Relaxed structures from a DFT study of CH3O adsorbed on Si-terminated NiSi2(111)

They can include metastable forms and reference structures, such as a clean host or a free molecule. Learned potentials proposed many of the starting structures, and made any amorphous part.

A slab (CH3Ni36OSi72), relaxed in rev-vdW-DF2 with the first 54 atoms held:
113
Lattice="11.5344 0 0 -5.7672 9.9891 0 0 0 27.5" pbc="T T F"
Si 0 2.22 6
Si 3.845 2.22 6
Si 7.69 2.22 6
Si -1.922 5.55 6
Si 1.922 5.55 6
Si 5.767 5.55 6
Si -3.845 8.879 6
Si 0 8.879 6
Si 3.845 8.879 6
Ni 1.922 1.11 6.785
Ni 5.767 1.11 6.785
Ni 9.612 1.11 6.785
Ni 0 4.44 6.785
Ni 3.845 4.44 6.785
Ni 7.69 4.44 6.785
Ni -1.922 7.769 6.785
Ni 1.922 7.769 6.785
Ni 5.767 7.769 6.785
Si 0 0 7.57
Si 3.845 0 7.57
Si 7.69 0 7.57
Si -1.922 3.33 7.57
Si 1.922 3.33 7.57
Si 5.767 3.33 7.57
Si -3.845 6.659 7.57
Si 0 6.659 7.57
Si 3.845 6.659 7.57
Si 1.922 1.11 9.139
Si 5.767 1.11 9.139
Si 9.612 1.11 9.139
Si 0 4.44 9.139
Si 3.845 4.44 9.139
Si 7.69 4.44 9.139
Si -1.922 7.769 9.139
Si 1.922 7.769 9.139
Si 5.767 7.769 9.139
Ni 0 0 9.924
Ni 3.845 0 9.924
Ni 7.69 0 9.924
Ni -1.922 3.33 9.924
Ni 1.922 3.33 9.924
Ni 5.767 3.33 9.924
Ni -3.845 6.659 9.924
Ni 0 6.659 9.924
Ni 3.845 6.659 9.924
Si 0 2.22 10.709
Si 3.845 2.22 10.709
Si 7.69 2.22 10.709
Si -1.922 5.55 10.709
Si 1.922 5.55 10.709
Si 5.767 5.55 10.709
Si -3.845 8.879 10.709
Si 0 8.879 10.709
Si 3.845 8.879 10.709
Si -1.89 3.309 12.273
Si 1.956 3.31 12.278
Si 5.801 3.309 12.272
Si -3.811 6.64 12.266
Si 0.034 6.641 12.273
Si 3.877 6.639 12.273
Si -5.734 9.97 12.273
Si -1.888 9.969 12.272
Si 1.956 9.969 12.277
Ni 0.033 2.197 13.061
Ni 3.883 2.197 13.06
Ni 7.725 2.201 13.064
Ni -1.89 5.53 13.059
Ni 1.958 5.531 13.062
Ni 5.807 5.53 13.06
Ni -3.809 8.853 13.06
Ni 0.034 8.857 13.063
Ni 3.883 8.856 13.063
Si 1.961 1.089 13.839
Si 0.04 4.416 13.84
Si 3.881 4.415 13.84
Si 5.806 1.087 13.853
Si 9.65 1.087 13.855
Si 7.728 4.418 13.856
Si -1.885 7.746 13.855
Si 1.961 7.748 13.854
Si 5.807 7.746 13.856
Si 7.747 2.195 15.447
Si -1.867 5.518 15.437
Si 5.821 5.516 15.437
Si 0.051 8.843 15.446
Si 3.908 8.844 15.447
Si -3.789 8.85 15.437
Si 0.049 2.184 15.46
Si 3.909 2.183 15.457
Si 1.979 5.52 15.462
Ni 1.98 1.075 16.126
Ni 0.052 4.41 16.123
Ni 3.904 4.407 16.124
Ni 5.831 1.073 16.159
Ni 9.662 1.073 16.162
Ni 7.745 4.41 16.167
Ni -1.869 7.737 16.166
Ni 1.979 7.743 16.159
Ni 5.827 7.737 16.166
Si -1.853 3.303 16.894
Si 1.98 3.277 16.944
Si 5.809 3.303 16.893
Si -3.789 6.628 16.862
Si 0.057 6.613 16.889
Si 3.899 6.611 16.89
Si -5.699 9.968 16.895
Si -1.877 9.967 16.894
Si 1.978 9.956 16.867
O 1.967 3.217 18.598
H 1.071 4.955 19.343
H 2.868 4.96 19.325
C 1.973 4.335 19.486
H 1.984 3.942 20.511

A slab (CH3Ni36OSi72), relaxed in rev-vdW-DF2 with the first 54 atoms held:
113
Lattice="11.5344 0 0 -5.7672 9.9891 0 0 0 27.5" pbc="T T F"
Si 0 2.22 6
Si 3.845 2.22 6
Si 7.69 2.22 6
Si -1.922 5.55 6
Si 1.922 5.55 6
Si 5.767 5.55 6
Si -3.845 8.879 6
Si 0 8.879 6
Si 3.845 8.879 6
Ni 1.922 1.11 6.785
Ni 5.767 1.11 6.785
Ni 9.612 1.11 6.785
Ni 0 4.44 6.785
Ni 3.845 4.44 6.785
Ni 7.69 4.44 6.785
Ni -1.922 7.769 6.785
Ni 1.922 7.769 6.785
Ni 5.767 7.769 6.785
Si 0 0 7.57
Si 3.845 0 7.57
Si 7.69 0 7.57
Si -1.922 3.33 7.57
Si 1.922 3.33 7.57
Si 5.767 3.33 7.57
Si -3.845 6.659 7.57
Si 0 6.659 7.57
Si 3.845 6.659 7.57
Si 1.922 1.11 9.139
Si 5.767 1.11 9.139
Si 9.612 1.11 9.139
Si 0 4.44 9.139
Si 3.845 4.44 9.139
Si 7.69 4.44 9.139
Si -1.922 7.769 9.139
Si 1.922 7.769 9.139
Si 5.767 7.769 9.139
Ni 0 0 9.924
Ni 3.845 0 9.924
Ni 7.69 0 9.924
Ni -1.922 3.33 9.924
Ni 1.922 3.33 9.924
Ni 5.767 3.33 9.924
Ni -3.845 6.659 9.924
Ni 0 6.659 9.924
Ni 3.845 6.659 9.924
Si 0 2.22 10.709
Si 3.845 2.22 10.709
Si 7.69 2.22 10.709
Si -1.922 5.55 10.709
Si 1.922 5.55 10.709
Si 5.767 5.55 10.709
Si -3.845 8.879 10.709
Si 0 8.879 10.709
Si 3.845 8.879 10.709
Si -1.889 3.31 12.277
Si 1.956 3.31 12.273
Si 5.801 3.31 12.272
Si -3.811 6.638 12.272
Si 0.033 6.638 12.273
Si 3.878 6.64 12.278
Si -5.734 9.969 12.273
Si -1.889 9.969 12.266
Si 1.957 9.971 12.273
Ni 0.039 2.197 13.063
Ni 3.881 2.194 13.06
Ni 7.723 2.198 13.063
Ni -1.887 5.531 13.064
Ni 1.956 5.527 13.062
Ni 5.805 5.527 13.06
Ni -3.805 8.86 13.06
Ni 0.033 8.86 13.059
Ni 3.881 8.861 13.062
Si 3.884 4.418 13.839
Si 1.963 7.746 13.84
Si 5.804 7.745 13.84
Si 1.962 1.087 13.856
Si 5.805 1.087 13.855
Si 9.651 1.088 13.854
Si 0.038 4.417 13.855
Si 7.728 4.417 13.853
Si -1.883 7.748 13.856
Si 0.063 2.184 15.447
Si 3.901 2.191 15.437
Si 7.741 2.184 15.446
Si -1.865 5.524 15.447
Si -3.79 8.846 15.437
Si 0.057 8.847 15.437
Si 1.972 5.514 15.46
Si 5.832 5.513 15.457
Si 3.901 8.85 15.462
Ni 3.903 4.405 16.126
Ni 1.975 7.739 16.124
Ni 5.826 7.737 16.124
Ni 1.983 1.077 16.166
Ni 5.821 1.078 16.166
Ni 9.669 1.084 16.159
Ni 0.051 4.403 16.162
Ni 7.754 4.403 16.159
Ni -1.866 7.74 16.167
Si -1.866 3.296 16.867
Si 1.991 3.309 16.895
Si 5.813 3.308 16.894
Si -3.803 6.632 16.893
Si 0.07 6.633 16.894
Si 3.903 6.606 16.945
Si -5.712 9.941 16.889
Si 1.98 9.943 16.89
Si -1.866 9.957 16.862
O 3.893 6.543 18.598
H 3.022 8.297 19.338
H 4.82 8.266 19.341
C 3.91 7.659 19.49
H 3.901 7.262 20.513
